Orthorhombic CaZnIn2N2 from first principles

CaZnIn2N2 was built from CaInN (P4/nmm; itself a constructed crystal) by replacing 50% of the Ca by Zn in an ordered pattern.

Method
The geometry is from r2SCAN (VASP, 520 eV cutoff) under symmetry constraints. Values from PBEsol (VASP), the machine-learned potential PET-OMAD-S and GAM (VASP) follow a separate relaxation.

Computing times, on virtual CPUs of a shared Intel Xeon server
Method | k-points | One run
r2SCAN (VASP) | 6×6×6 | 4 min on 16 CPUs
PBEsol (VASP) | 6×6×6 | 2.6 min on 4 CPUs
GAM (VASP) | 6×6×6 | 2.7 min on 6 CPUs
PET-OMAD-S | n/a | under 1 s on 1 CPU
One run is the wall time to compute the 12-atom cell from scratch, at fixed geometry with those k-points, plus any analysis of its bands, orbitals and charges, which differs between methods.

A machine-learned potential finds that this structure, once disturbed, distorts and gains at least 124 meV per atom. GAM is a nonseparable gradient functional of the Minnesota family, made for molecules, including those with transition metals. The density of states is a broadened average over interpolated bands, and can be 20% or more from the value at the Fermi level itself.

Structure
{"space_group": "Imma (No. 74)", "abc_angstrom": [4.917, 4.935, 16.656], "angles": [90, 90, 90], "sites": [["N", "4e", 0, 0.25, 0.5769], ["N", "4e", 0, 0.25, 0.0721], ["Zn", "4e", 0, 0.75, 0.051], ["Ca", "4e", 0, 0.25, 0.4373], ["In", "4e", 0, 0.25, 0.701], ["In", "4e", 0, 0.25, 0.1978]]}

Stability
At 0 K, PET-OMAD-S finds it unstable, with imaginary vibration at the zone centre (down to 203i cm⁻¹).

Properties
Method | Formation energy (eV/atom) | Volume per atom (Å³) | Density of states within 0.4 eV of E_F (states/eV per atom)
r2SCAN | −0.148 | 16.84 | 0.11
PBEsol | −0.097 | 16.48 | 0.14
PET-OMAD-S | −0.081 | 16.49 | n/a
GAM | 0.293 | 17.92 | 0.22

It has no band gap in r2SCAN. With 8×8×8 k-points in place of 6×6×6, r2SCAN gives a density of states within 0.4 eV of E_F of 0.13 states/eV per atom.